Relaxed structures from a DFT study of interstitial Ni at the Si core of the basal 30° Shockley partial in SiC (P63mc)

They can include metastable forms and reference structures, such as a clean host or a free molecule. Learned potentials proposed many of the starting structures, and made any amorphous part.

The defect in the perfect supercell (C448NiSi448, charge +1, net moment 1 μB), relaxed in r2SCAN:
897
Lattice="18.6574 -20.1532 -1.5388 18.6574 20.1532 1.5388 0 0 12.3107" pbc="T T T"
Si 17.77 -17.62 0
C 17.77 -15.734 0
Si 15.991 -15.108 0.002
Si 21.331 -15.106 0
C 15.994 -13.224 0.002
C 21.326 -13.222 0
Si 14.215 -12.592 0.001
Si 19.549 -12.591 0.001
Si 24.88 -12.594 0
C 14.217 -10.699 0.001
C 19.548 -10.699 0.001
C 24.878 -10.7 0
Si 10.663 -10.076 0
Si 15.994 -10.074 0.001
Si 21.325 -10.075 0
Si 26.654 -10.078 0
C 10.665 -8.188 -0.001
C 15.994 -8.187 0
C 21.324 -8.188 0
C 26.653 -8.189 0
Si 7.114 -7.56 -0.002
Si 12.442 -7.557 0
Si 17.771 -7.556 0
Si 23.1 -7.557 0
Si 28.429 -7.56 0
C 7.116 -5.665 -0.003
C 12.442 -5.663 -0.001
C 17.771 -5.662 0
C 23.1 -5.662 0.001
C 28.429 -5.664 0.001
Si 5.344 -5.045 -0.006
Si 10.667 -5.039 -0.002
Si 15.995 -5.038 0
Si 21.323 -5.038 0
Si 26.651 -5.04 0.001
Si 31.976 -5.047 -0.001
C 5.351 -3.154 -0.008
C 10.668 -3.151 -0.002
C 15.995 -3.15 0
C 26.651 -3.151 0.002
C 31.975 -3.154 -0.002
C 21.323 -3.15 0.001
Si 3.589 -2.52 -0.019
Si 8.894 -2.52 -0.003
Si 14.22 -2.519 -0.001
Si 19.547 -2.519 0
Si 24.873 -2.519 0.001
Si 30.195 -2.521 0
C 3.579 -0.625 -0.01
C 8.892 -0.625 -0.003
C 14.219 -0.625 -0.001
C 19.547 -0.624 0
C 24.875 -0.624 0.001
C 30.199 -0.625 0.001
C 35.536 -0.619 -0.003
Si 15.996 -0.001 -0.001
Si 21.323 -0.001 0
Si 26.649 0 0.002
C 18.662 -18.234 1.543
Si 20.453 -17.618 1.538
C 15.103 -15.732 1.543
C 20.44 -15.731 1.538
Si 18.661 -15.108 1.541
C 13.327 -13.224 1.541
C 18.66 -13.224 1.54
C 23.991 -13.225 1.539
Si 16.882 -12.591 1.54
Si 22.215 -12.592 1.539
C 11.552 -10.7 1.539
C 16.882 -10.699 1.54
C 22.213 -10.699 1.539
Si 13.328 -10.075 1.539
Si 18.659 -10.074 1.539
Si 23.99 -10.076 1.539
C 8 -8.19 1.537
C 13.329 -8.188 1.539
C 18.659 -8.187 1.539
C 23.989 -8.188 1.539
C 29.318 -8.19 1.539
Si 9.778 -7.558 1.538
Si 15.106 -7.556 1.539
Si 20.436 -7.556 1.539
Si 25.765 -7.558 1.539
C 9.779 -5.663 1.538
C 15.107 -5.662 1.539
C 20.436 -5.662 1.539
C 25.765 -5.663 1.54
C 31.093 -5.665 1.54
Si 8.004 -5.041 1.537
Si 13.331 -5.039 1.538
Si 18.659 -5.038 1.539
Si 23.987 -5.039 1.54
Si 29.314 -5.041 1.54
C 8.006 -3.151 1.536
C 13.331 -3.15 1.538
C 23.987 -3.15 1.54
C 29.315 -3.151 1.541
C 18.659 -3.15 1.539
Si 6.235 -2.52 1.535
Si 11.556 -2.519 1.537
Si 16.883 -2.519 1.538
Si 22.21 -2.519 1.539
Si 27.536 -2.52 1.541
Si 32.847 -2.528 1.539
C 0.976 -0.596 1.517
C 6.23 -0.624 1.536
C 11.555 -0.625 1.537
C 16.883 -0.624 1.538
C 22.211 -0.624 1.539
C 27.538 -0.625 1.541
C 32.844 -0.628 1.545
Si 2.718 0.014 1.53
Si 8.008 0 1.537
Si 13.332 -0.001 1.538
Si 18.659 -0.001 1.539
Si 23.986 0 1.54
Si 29.311 0.001 1.542
C 2.681 1.897 1.537
C 8.003 1.889 1.537
C 13.331 1.888 1.538
C 18.66 1.888 1.539
C 23.988 1.888 1.54
C 29.317 1.888 1.542
C 34.643 1.911 1.544
Si 4.46 2.528 1.537
Si 9.78 2.52 1.538
Si 15.107 2.518 1.538
Si 20.436 2.519 1.539
Si 25.764 2.52 1.541
Si 31.091 2.523 1.543
C 4.449 4.419 1.538
C 9.777 4.414 1.538
C 15.106 4.413 1.538
C 20.436 4.414 1.538
C 25.766 4.414 1.54
C 31.096 4.415 1.542
Si 8.002 5.039 1.538
Si 13.33 5.036 1.538
Si 18.66 5.036 1.538
Si 23.989 5.037 1.539
Si 29.317 5.04 1.541
C 7.999 6.927 1.538
C 13.329 6.925 1.538
C 18.66 6.926 1.538
C 23.99 6.926 1.538
C 29.32 6.927 1.54
Si 11.552 7.555 1.538
Si 16.883 7.553 1.538
Si 22.213 7.556 1.538
Si 27.543 7.558 1.539
C 11.55 9.45 1.539
C 16.882 9.449 1.538
C 22.214 9.452 1.537
C 27.544 9.452 1.538
Si 13.326 10.07 1.538
Si 18.659 10.07 1.536
Si 23.992 10.072 1.536
C 13.324 11.96 1.538
C 18.66 11.961 1.535
C 23.993 11.961 1.535
Si 15.1 12.582 1.535
Si 20.44 12.585 1.534
C 15.097 14.478 1.532
C 20.444 14.481 1.533
Si 18.664 15.084 1.522
C 18.678 16.972 1.507
Si 16.849 17.566 1.484
Si 18.698 -20.084 1.605
Si 34.567 0.055 1.559
Si 19.662 17.568 3.033
Si 17.763 -17.617 3.09
C 17.769 -15.731 3.081
Si 15.991 -15.106 3.083
Si 21.329 -15.109 3.079
C 15.993 -13.222 3.08
C 21.326 -13.224 3.078
Si 14.215 -12.591 3.079
Si 19.549 -12.591 3.079
Si 24.88 -12.594 3.078
C 14.217 -10.699 3.078
C 19.548 -10.699 3.078
C 24.878 -10.7 3.078
Si 10.664 -10.077 3.078
Si 15.994 -10.074 3.078
Si 21.325 -10.075 3.078
Si 26.654 -10.078 3.078
C 10.665 -8.188 3.077
C 15.994 -8.187 3.078
C 21.324 -8.188 3.078
C 26.653 -8.189 3.078
Si 7.114 -7.56 3.076
Si 12.442 -7.557 3.077
Si 17.771 -7.556 3.078
Si 23.1 -7.557 3.078
Si 28.429 -7.559 3.078
C 7.115 -5.664 3.076
C 12.442 -5.663 3.077
C 17.771 -5.662 3.078
C 23.1 -5.662 3.078
C 28.429 -5.664 3.079
Si 5.342 -5.043 3.076
Si 10.667 -5.039 3.077
Si 15.995 -5.038 3.078
Si 21.323 -5.038 3.078
Si 26.651 -5.04 3.079
Si 31.976 -5.045 3.08
C 5.347 -3.152 3.076
C 10.668 -3.151 3.076
C 15.995 -3.15 3.077
C 26.651 -3.151 3.079
C 31.975 -3.152 3.085
C 21.324 -3.15 3.078
Si 3.582 -2.519 3.082
Si 8.894 -2.519 3.076
Si 14.22 -2.519 3.077
Si 19.547 -2.519 3.078
Si 24.874 -2.519 3.079
Si 30.194 -2.521 3.082
C 3.571 -0.624 3.077
C 8.892 -0.625 3.076
C 14.219 -0.625 3.077
C 19.547 -0.624 3.078
C 24.875 -0.624 3.079
C 30.197 -0.625 3.084
C 35.479 -0.596 3.142
Si 5.351 0.003 3.077
Si 10.669 -0.001 3.076
Si 15.996 -0.001 3.077
Si 21.323 -0.001 3.078
Si 26.649 0 3.08
Si 31.964 0.002 3.094
C 5.34 1.89 3.077
C 10.667 1.888 3.077
C 15.995 1.888 3.077
C 21.324 1.888 3.078
C 26.653 1.888 3.08
C 31.981 1.889 3.084
Si 7.118 2.522 3.077
Si 12.444 2.519 3.077
Si 17.772 2.518 3.077
Si 23.1 2.519 3.078
Si 28.427 2.521 3.081
Si 33.751 2.534 3.092
C 7.113 4.415 3.077
C 12.442 4.413 3.077
C 17.771 4.414 3.077
C 23.101 4.414 3.078
C 28.431 4.414 3.08
Si 5.338 5.042 3.078
Si 10.666 5.037 3.077
Si 15.995 5.036 3.077
Si 21.324 5.037 3.077
Si 26.653 5.038 3.079
Si 31.981 5.043 3.081
C 10.663 6.925 3.077
C 15.994 6.925 3.077
C 21.325 6.926 3.077
C 26.655 6.926 3.078
Si 8.887 7.557 3.077
Si 14.217 7.554 3.077
Si 19.548 7.555 3.076
Si 24.878 7.556 3.077
Si 30.207 7.56 3.079
C 14.216 9.45 3.077
C 8.885 9.452 3.078
C 19.548 9.451 3.076
C 24.879 9.451 3.076
Si 10.661 10.073 3.078
Si 15.993 10.069 3.076
Si 21.326 10.072 3.076
Si 26.656 10.075 3.077
C 15.991 11.961 3.076
C 21.327 11.964 3.076
Si 12.436 12.591 3.078
Si 17.769 12.585 3.073
Si 23.11 12.586 3.075
C 17.764 14.486 3.066
C 23.116 14.479 3.074
Si 15.977 15.084 3.074
Si 21.346 15.085 3.07
C 15.957 16.972 3.08
C 21.389 16.973 3.069
Ni 17.818 18.784 3.161
Si 18.656 -20.146 4.629
C 18.658 -18.261 4.619
Si 20.439 -17.628 4.617
C 15.103 -15.734 4.622
C 20.437 -15.737 4.616
Si 18.661 -15.108 4.619
C 13.328 -13.225 4.618
C 18.66 -13.223 4.618
C 23.991 -13.226 4.616
Si 16.882 -12.591 4.618
Si 22.215 -12.592 4.617
C 11.552 -10.7 4.617
C 16.883 -10.699 4.617
C 22.213 -10.699 4.617
Si 13.329 -10.075 4.617
Si 18.66 -10.074 4.617
Si 23.99 -10.076 4.617
C 8 -8.189 4.616
C 13.329 -8.188 4.616
C 18.659 -8.187 4.617
C 23.989 -8.188 4.617
C 29.318 -8.19 4.617
Si 9.777 -7.558 4.616
Si 15.106 -7.556 4.617
Si 20.436 -7.556 4.617
Si 25.765 -7.558 4.617
C 9.778 -5.663 4.616
C 15.107 -5.662 4.616
C 20.436 -5.662 4.617
C 25.764 -5.663 4.617
C 31.092 -5.666 4.619
Si 8.004 -5.04 4.615
Si 13.331 -5.039 4.616
Si 18.659 -5.038 4.617
Si 23.987 -5.039 4.617
Si 29.313 -5.042 4.619
C 8.005 -3.151 4.615
C 13.331 -3.15 4.616
C 23.987 -3.15 4.617
C 29.313 -3.152 4.621
C 18.659 -3.15 4.617
Si 6.233 -2.519 4.616
Si 11.557 -2.519 4.615
Si 16.883 -2.519 4.616
Si 22.21 -2.519 4.617
Si 27.535 -2.52 4.619
Si 32.841 -2.521 4.634
C 0.904 -0.615 4.635
C 6.23 -0.624 4.616
C 11.556 -0.625 4.615
C 16.883 -0.624 4.616
C 22.211 -0.624 4.617
C 27.537 -0.625 4.62
C 32.855 -0.626 4.633
Si 2.687 0.007 4.619
Si 8.008 0 4.615
Si 13.332 -0.001 4.615
Si 18.659 -0.001 4.616
Si 23.986 0 4.618
Si 29.309 0 4.623
C 2.672 1.892 4.615
C 8.003 1.889 4.616
C 13.331 1.888 4.616
C 18.66 1.888 4.616
C 23.988 1.888 4.617
C 29.317 1.888 4.621
C 34.644 1.897 4.628
Si 4.453 2.524 4.616
Si 9.78 2.519 4.616
Si 15.108 2.518 4.616
Si 20.436 2.519 4.617
Si 25.764 2.52 4.618
Si 31.09 2.523 4.623
C 4.447 4.417 4.616
C 9.777 4.414 4.616
C 15.106 4.413 4.616
C 20.436 4.414 4.616
C 25.766 4.414 4.618
C 31.096 4.416 4.62
Si 8.001 5.039 4.616
Si 13.33 5.036 4.616
Si 18.66 5.036 4.616
Si 23.989 5.037 4.617
Si 29.317 5.04 4.619
C 7.999 6.927 4.616
C 13.329 6.925 4.616
C 18.66 6.926 4.615
C 23.99 6.926 4.616
C 29.32 6.927 4.618
Si 11.552 7.555 4.616
Si 16.883 7.554 4.615
Si 22.213 7.556 4.616
Si 27.543 7.558 4.617
C 11.55 9.45 4.616
C 16.882 9.451 4.615
C 22.214 9.452 4.615
C 27.544 9.452 4.616
Si 13.326 10.07 4.616
Si 18.659 10.071 4.614
Si 23.992 10.073 4.616
C 13.325 11.96 4.617
C 18.658 11.964 4.612
C 23.993 11.962 4.616
Si 15.1 12.584 4.617
Si 20.435 12.592 4.613
C 15.098 14.48 4.62
C 20.433 14.497 4.608
Si 18.651 15.108 4.598
C 18.65 17.034 4.599
Si 34.619 0.014 4.656
Si 16.788 17.567 4.693
C 17.767 14.496 6.146
C 21.325 17.008 6.147
Si 17.769 -17.627 6.158
C 17.77 -15.736 6.157
Si 15.993 -15.109 6.159
Si 21.328 -15.112 6.155
C 15.994 -13.224 6.157
C 21.325 -13.225 6.155
Si 14.216 -12.592 6.157
Si 19.549 -12.591 6.156
Si 24.88 -12.594 6.155
C 14.217 -10.7 6.156
C 19.548 -10.699 6.156
C 24.878 -10.701 6.155
Si 10.664 -10.076 6.155
Si 15.994 -10.074 6.156
Si 21.325 -10.075 6.156
Si 26.654 -10.078 6.155
C 10.665 -8.188 6.155
C 15.994 -8.187 6.155
C 21.324 -8.187 6.156
C 26.653 -8.189 6.156
Si 7.112 -7.558 6.153
Si 12.442 -7.557 6.155
Si 17.771 -7.556 6.156
Si 23.1 -7.557 6.156
Si 28.428 -7.56 6.156
C 7.111 -5.663 6.153
C 12.443 -5.663 6.155
C 17.771 -5.662 6.155
C 23.1 -5.662 6.156
C 28.428 -5.664 6.157
Si 5.336 -5.04 6.152
Si 10.667 -5.039 6.154
Si 15.995 -5.038 6.155
Si 21.323 -5.038 6.156
Si 26.65 -5.04 6.157
Si 31.975 -5.047 6.16
C 10.668 -3.151 6.154
C 15.995 -3.15 6.155
C 26.65 -3.151 6.158
C 31.97 -3.156 6.167
C 5.336 -3.15 6.151
C 21.323 -3.15 6.156
Si 3.562 -2.518 6.151
Si 8.894 -2.519 6.154
Si 14.22 -2.519 6.154
Si 19.547 -2.519 6.155
Si 24.873 -2.519 6.157
Si 30.194 -2.521 6.163
C 3.564 -0.623 6.154
C 8.892 -0.625 6.154
C 14.219 -0.625 6.154
C 19.547 -0.624 6.155
C 24.875 -0.624 6.157
C 30.198 -0.625 6.163
C 35.534 -0.625 6.169
Si 5.343 0.001 6.154
Si 10.669 -0.001 6.154
Si 15.996 -0.001 6.155
Si 21.323 -0.001 6.156
Si 26.649 0 6.158
Si 31.968 0.002 6.169
C 5.337 1.889 6.154
C 10.667 1.888 6.154
C 15.995 1.888 6.155
C 21.324 1.888 6.155
C 26.652 1.888 6.158
C 31.98 1.89 6.163
Si 7.116 2.521 6.154
Si 12.444 2.519 6.154
Si 17.772 2.518 6.155
Si 23.1 2.519 6.156
Si 28.427 2.521 6.159
Si 33.754 2.529 6.167
C 7.112 4.415 6.155
C 12.442 4.413 6.155
C 17.771 4.414 6.155
C 23.101 4.414 6.156
C 28.431 4.414 6.158
Si 5.336 5.041 6.155
Si 10.666 5.037 6.155
Si 15.995 5.036 6.155
Si 21.324 5.037 6.155
Si 26.653 5.038 6.157
Si 31.982 5.043 6.159
C 10.664 6.925 6.155
C 15.994 6.925 6.154
C 21.325 6.926 6.154
C 26.655 6.926 6.156
Si 8.887 7.557 6.155
Si 14.217 7.554 6.155
Si 19.548 7.555 6.154
Si 24.878 7.557 6.155
Si 30.207 7.56 6.157
C 8.885 9.452 6.155
C 14.216 9.45 6.155
C 19.548 9.452 6.153
C 24.879 9.452 6.154
Si 10.661 10.073 6.155
Si 15.994 10.07 6.155
Si 21.325 10.074 6.153
Si 26.656 10.075 6.155
C 15.993 11.962 6.155
C 21.324 11.967 6.151
Si 12.435 12.59 6.156
Si 17.77 12.591 6.151
Si 23.103 12.594 6.152
C 23.101 14.492 6.151
Si 15.978 15.083 6.168
Si 21.326 15.115 6.151
C 15.956 16.971 6.206
Si 19.552 17.646 6.154
C 18.66 -18.263 7.694
Si 20.441 -17.629 7.692
C 15.104 -15.737 7.698
C 20.437 -15.737 7.694
Si 18.661 -15.108 7.694
C 13.328 -13.225 7.696
C 18.66 -13.223 7.695
C 23.991 -13.226 7.694
Si 16.883 -12.591 7.695
Si 22.215 -12.593 7.694
C 11.552 -10.7 7.694
C 16.883 -10.699 7.695
C 22.213 -10.7 7.694
Si 13.329 -10.075 7.694
Si 18.66 -10.074 7.695
Si 23.99 -10.076 7.694
C 7.999 -8.189 7.692
C 13.33 -8.188 7.694
C 18.659 -8.187 7.694
C 23.988 -8.188 7.694
C 29.317 -8.191 7.695
Si 9.777 -7.558 7.693
Si 15.106 -7.556 7.694
Si 20.436 -7.556 7.694
Si 25.764 -7.558 7.695
C 9.777 -5.663 7.693
C 15.107 -5.662 7.694
C 20.436 -5.662 7.695
C 25.764 -5.663 7.695
C 31.09 -5.668 7.696
Si 8.002 -5.04 7.691
Si 13.331 -5.038 7.694
Si 18.659 -5.038 7.694
Si 23.987 -5.039 7.695
Si 29.312 -5.042 7.696
C 8.003 -3.151 7.691
C 13.332 -3.15 7.693
C 23.987 -3.15 7.695
C 29.311 -3.152 7.699
C 18.66 -3.15 7.694
Si 6.229 -2.519 7.689
Si 11.557 -2.519 7.692
Si 16.883 -2.519 7.694
Si 22.21 -2.519 7.695
Si 27.534 -2.52 7.697
Si 32.864 -2.521 7.7
C 0.893 -0.623 7.692
C 6.229 -0.625 7.691
C 11.556 -0.625 7.692
C 16.883 -0.624 7.694
C 22.211 -0.624 7.695
C 27.538 -0.625 7.698
C 32.869 -0.626 7.702
Si 2.675 0.003 7.691
Si 8.007 0 7.692
Si 13.333 -0.001 7.693
Si 18.659 -0.001 7.694
Si 23.986 0 7.695
Si 29.311 0.001 7.7
Si 34.642 0.003 7.706
C 2.67 1.889 7.693
C 8.002 1.888 7.693
C 13.331 1.888 7.693
C 18.66 1.888 7.694
C 23.988 1.888 7.695
C 29.317 1.888 7.699
C 34.649 1.89 7.701
Si 4.45 2.522 7.693
Si 9.78 2.519 7.693
Si 15.108 2.518 7.693
Si 20.436 2.519 7.694
Si 25.763 2.52 7.696
Si 31.09 2.523 7.7
C 4.446 4.415 7.693
C 9.777 4.414 7.693
C 15.107 4.413 7.693
C 20.436 4.414 7.694
C 25.766 4.414 7.695
C 31.095 4.415 7.698
Si 8.001 5.039 7.693
Si 13.33 5.036 7.693
Si 18.66 5.036 7.693
Si 23.988 5.038 7.694
Si 29.317 5.04 7.697
C 7.999 6.926 7.694
C 13.329 6.925 7.693
C 18.66 6.926 7.693
C 23.99 6.927 7.694
C 29.32 6.927 7.695
Si 11.552 7.555 7.694
Si 16.883 7.554 7.693
Si 22.213 7.557 7.693
Si 27.543 7.558 7.694
C 11.55 9.45 7.694
C 16.883 9.45 7.693
C 22.213 9.453 7.692
C 27.544 9.452 7.694
Si 13.326 10.07 7.694
Si 18.659 10.073 7.691
Si 23.991 10.075 7.692
C 13.324 11.959 7.694
C 18.659 11.966 7.689
C 23.991 11.965 7.691
Si 15.1 12.583 7.697
Si 20.437 12.594 7.691
C 15.095 14.477 7.702
C 20.435 14.493 7.688
Si 18.659 15.113 7.688
C 18.655 17.007 7.685
Si 16.877 17.633 7.713
Si 17.769 -17.619 9.226
C 17.77 -15.732 9.232
Si 15.992 -15.107 9.234
Si 21.329 -15.109 9.231
C 15.994 -13.223 9.234
C 21.326 -13.224 9.233
Si 14.216 -12.592 9.234
Si 19.549 -12.591 9.233
Si 24.88 -12.594 9.232
C 14.217 -10.699 9.233
C 19.548 -10.699 9.233
C 24.878 -10.7 9.233
Si 10.664 -10.076 9.233
Si 15.994 -10.074 9.234
Si 21.325 -10.075 9.233
Si 26.654 -10.078 9.233
C 10.665 -8.188 9.232
C 15.994 -8.187 9.233
C 21.324 -8.188 9.233
C 26.653 -8.189 9.233
Si 7.112 -7.559 9.231
Si 12.442 -7.557 9.232
Si 17.771 -7.556 9.233
Si 23.1 -7.557 9.233
Si 28.428 -7.56 9.233
C 7.113 -5.663 9.23
C 12.442 -5.663 9.232
C 17.771 -5.662 9.233
C 23.1 -5.662 9.234
C 28.427 -5.665 9.235
Si 5.338 -5.041 9.228
Si 10.667 -5.039 9.231
Si 15.995 -5.038 9.233
Si 21.323 -5.038 9.233
Si 26.65 -5.04 9.234
Si 31.977 -5.046 9.233
C 5.339 -3.151 9.228
C 10.668 -3.151 9.231
C 15.995 -3.15 9.233
C 26.649 -3.151 9.235
C 31.976 -3.155 9.234
C 21.323 -3.15 9.233
Si 3.567 -2.519 9.224
Si 8.894 -2.519 9.229
Si 14.22 -2.519 9.232
Si 19.547 -2.519 9.233
Si 24.873 -2.519 9.234
Si 30.198 -2.521 9.235
C 3.566 -0.624 9.225
C 8.893 -0.625 9.23
C 14.219 -0.625 9.232
C 19.547 -0.624 9.233
C 24.874 -0.624 9.234
C 30.205 -0.625 9.238
C 35.54 -0.627 9.244
Si 0.004 0.004 9.223
Si 5.345 0.001 9.228
Si 10.67 -0.001 9.231
Si 15.996 -0.001 9.232
Si 21.323 -0.001 9.233
Si 26.648 0 9.235
Si 31.978 0.001 9.238
C 5.337 1.889 9.231
C 10.667 1.888 9.232
C 15.995 1.888 9.232
C 21.324 1.888 9.233
C 26.652 1.888 9.235
C 31.983 1.888 9.239
Si 7.116 2.521 9.231
Si 12.444 2.519 9.232
Si 17.772 2.518 9.233
Si 23.1 2.519 9.234
Si 28.426 2.521 9.236
Si 33.757 2.525 9.236
C 7.112 4.414 9.232
C 12.442 4.413 9.232
C 17.771 4.413 9.232
C 23.101 4.414 9.233
C 28.43 4.415 9.235
Si 5.336 5.04 9.232
Si 10.666 5.037 9.232
Si 15.995 5.035 9.232
Si 21.324 5.037 9.232
Si 26.653 5.039 9.234
Si 31.983 5.042 9.236
C 10.664 6.925 9.232
C 15.994 6.925 9.232
C 21.325 6.926 9.232
C 26.655 6.927 9.233
Si 8.887 7.557 9.232
Si 14.217 7.554 9.232
Si 19.548 7.555 9.231
Si 24.878 7.557 9.232
Si 30.208 7.559 9.234
C 14.216 9.449 9.232
C 8.885 9.451 9.233
C 19.548 9.451 9.23
C 24.879 9.452 9.231
Si 10.661 10.073 9.233
Si 15.994 10.068 9.232
Si 21.325 10.074 9.23
Si 26.656 10.076 9.232
C 15.993 11.958 9.232
C 21.325 11.965 9.229
Si 12.434 12.589 9.233
Si 17.769 12.59 9.229
Si 23.103 12.594 9.23
C 17.768 14.489 9.225
C 23.102 14.491 9.229
Si 15.989 15.105 9.233
Si 21.327 15.113 9.228
C 15.986 16.998 9.238
C 21.326 17.004 9.227
Si 19.551 17.634 9.225
C 18.665 -18.242 10.768
Si 20.453 -17.619 10.77
C 15.103 -15.732 10.773
C 20.44 -15.732 10.772
Si 18.661 -15.108 10.771
C 13.328 -13.224 10.773
C 18.66 -13.223 10.773
C 23.991 -13.225 10.771
Si 16.882 -12.591 10.773
Si 22.215 -12.592 10.771
C 11.552 -10.7 10.772
C 16.883 -10.699 10.773
C 22.213 -10.699 10.772
Si 13.329 -10.075 10.772
Si 18.66 -10.074 10.772
Si 23.99 -10.076 10.772
C 8 -8.189 10.769
C 13.329 -8.188 10.772
C 18.659 -8.187 10.772
C 23.989 -8.188 10.772
C 29.317 -8.191 10.772
Si 9.778 -7.558 10.77
Si 15.106 -7.556 10.772
Si 20.436 -7.556 10.772
Si 25.764 -7.558 10.772
C 9.779 -5.663 10.77
C 15.107 -5.662 10.772
C 20.436 -5.662 10.772
C 25.764 -5.663 10.773
C 31.091 -5.667 10.772
Si 8.005 -5.04 10.768
Si 13.331 -5.039 10.771
Si 18.659 -5.038 10.772
Si 23.987 -5.039 10.773
Si 29.313 -5.042 10.772
C 8.007 -3.151 10.767
C 13.331 -3.15 10.771
C 23.987 -3.15 10.773
C 29.313 -3.152 10.773
C 18.659 -3.15 10.772
Si 6.236 -2.52 10.764
Si 11.556 -2.519 10.77
Si 16.883 -2.519 10.772
Si 22.21 -2.519 10.773
Si 27.535 -2.52 10.773
Si 32.856 -2.525 10.769
C 0.908 -0.628 10.75
C 6.233 -0.625 10.765
C 11.555 -0.625 10.77
C 16.883 -0.624 10.771
C 22.211 -0.624 10.772
C 27.538 -0.625 10.774
C 32.875 -0.628 10.78
Si 2.691 0.003 10.763
Si 8.009 0 10.768
Si 13.332 -0.001 10.771
Si 18.659 -0.001 10.772
Si 23.986 0 10.773
Si 29.31 0.001 10.774
Si 34.643 0.01 10.769
C 2.673 1.89 10.77
C 8.003 1.889 10.77
C 13.331 1.888 10.771
C 18.66 1.888 10.772
C 23.988 1.888 10.773
C 29.317 1.888 10.775
C 34.651 1.891 10.778
Si 4.454 2.523 10.769
Si 9.78 2.52 10.77
Si 15.108 2.518 10.771
Si 20.436 2.519 10.772
Si 25.763 2.52 10.774
Si 31.09 2.523 10.775
C 4.447 4.416 10.771
C 9.777 4.414 10.771
C 15.107 4.413 10.771
C 20.436 4.414 10.771
C 25.766 4.414 10.773
C 31.095 4.415 10.775
Si 8.002 5.039 10.771
Si 13.33 5.036 10.771
Si 18.66 5.036 10.771
Si 23.988 5.037 10.772
Si 29.317 5.04 10.774
C 7.999 6.927 10.771
C 13.329 6.925 10.771
C 18.66 6.925 10.77
C 23.99 6.926 10.771
C 29.32 6.927 10.773
Si 11.552 7.555 10.771
Si 16.883 7.553 10.771
Si 22.213 7.556 10.77
Si 27.543 7.558 10.772
C 11.55 9.45 10.771
C 16.883 9.448 10.77
C 22.214 9.452 10.769
C 27.544 9.452 10.771
Si 13.326 10.07 10.771
Si 18.66 10.07 10.768
Si 23.991 10.074 10.77
C 13.325 11.959 10.771
C 18.66 11.961 10.766
C 23.991 11.964 10.768
Si 15.1 12.583 10.768
Si 20.437 12.591 10.768
C 15.097 14.478 10.766
C 20.436 14.49 10.767
Si 18.659 15.107 10.763
C 18.658 17 10.761
Si 16.881 17.629 10.764
Si 0.059 0.055 12.249
Si 5.355 0.002 12.304
Si 10.669 -0.001 12.309
Si 31.967 0.002 12.309
C 5.341 1.89 12.308
C 10.667 1.888 12.309
C 15.995 1.888 12.31
C 21.324 1.888 12.311
C 26.653 1.888 12.313
C 31.982 1.889 12.314
Si 7.119 2.522 12.308
Si 12.444 2.519 12.31
Si 17.772 2.518 12.31
Si 23.1 2.519 12.311
Si 28.427 2.521 12.313
Si 33.752 2.534 12.308
C 7.113 4.415 12.31
C 12.442 4.413 12.31
C 17.771 4.413 12.31
C 23.101 4.414 12.311
C 28.431 4.414 12.313
Si 5.338 5.042 12.309
Si 10.666 5.037 12.31
Si 15.995 5.035 12.31
Si 21.324 5.037 12.31
Si 26.653 5.038 12.312
Si 31.981 5.043 12.313
C 10.663 6.925 12.31
C 15.994 6.925 12.31
C 21.325 6.926 12.309
C 26.655 6.926 12.311
Si 8.887 7.557 12.31
Si 14.217 7.553 12.31
Si 19.548 7.554 12.309
Si 24.878 7.556 12.31
Si 30.207 7.56 12.312
C 14.216 9.449 12.31
C 8.885 9.451 12.31
C 19.548 9.45 12.308
C 24.879 9.451 12.308
Si 10.661 10.073 12.31
Si 15.993 10.068 12.309
Si 21.326 10.071 12.307
Si 26.656 10.075 12.309
C 15.992 11.957 12.308
C 21.326 11.962 12.306
Si 12.435 12.59 12.31
Si 17.769 12.582 12.303
Si 23.105 12.592 12.307
C 17.766 14.479 12.299
C 23.106 14.489 12.307
Si 15.984 15.085 12.299
Si 21.332 15.109 12.304
C 15.973 16.976 12.283
C 21.335 17.002 12.303
Si 19.56 17.626 12.289
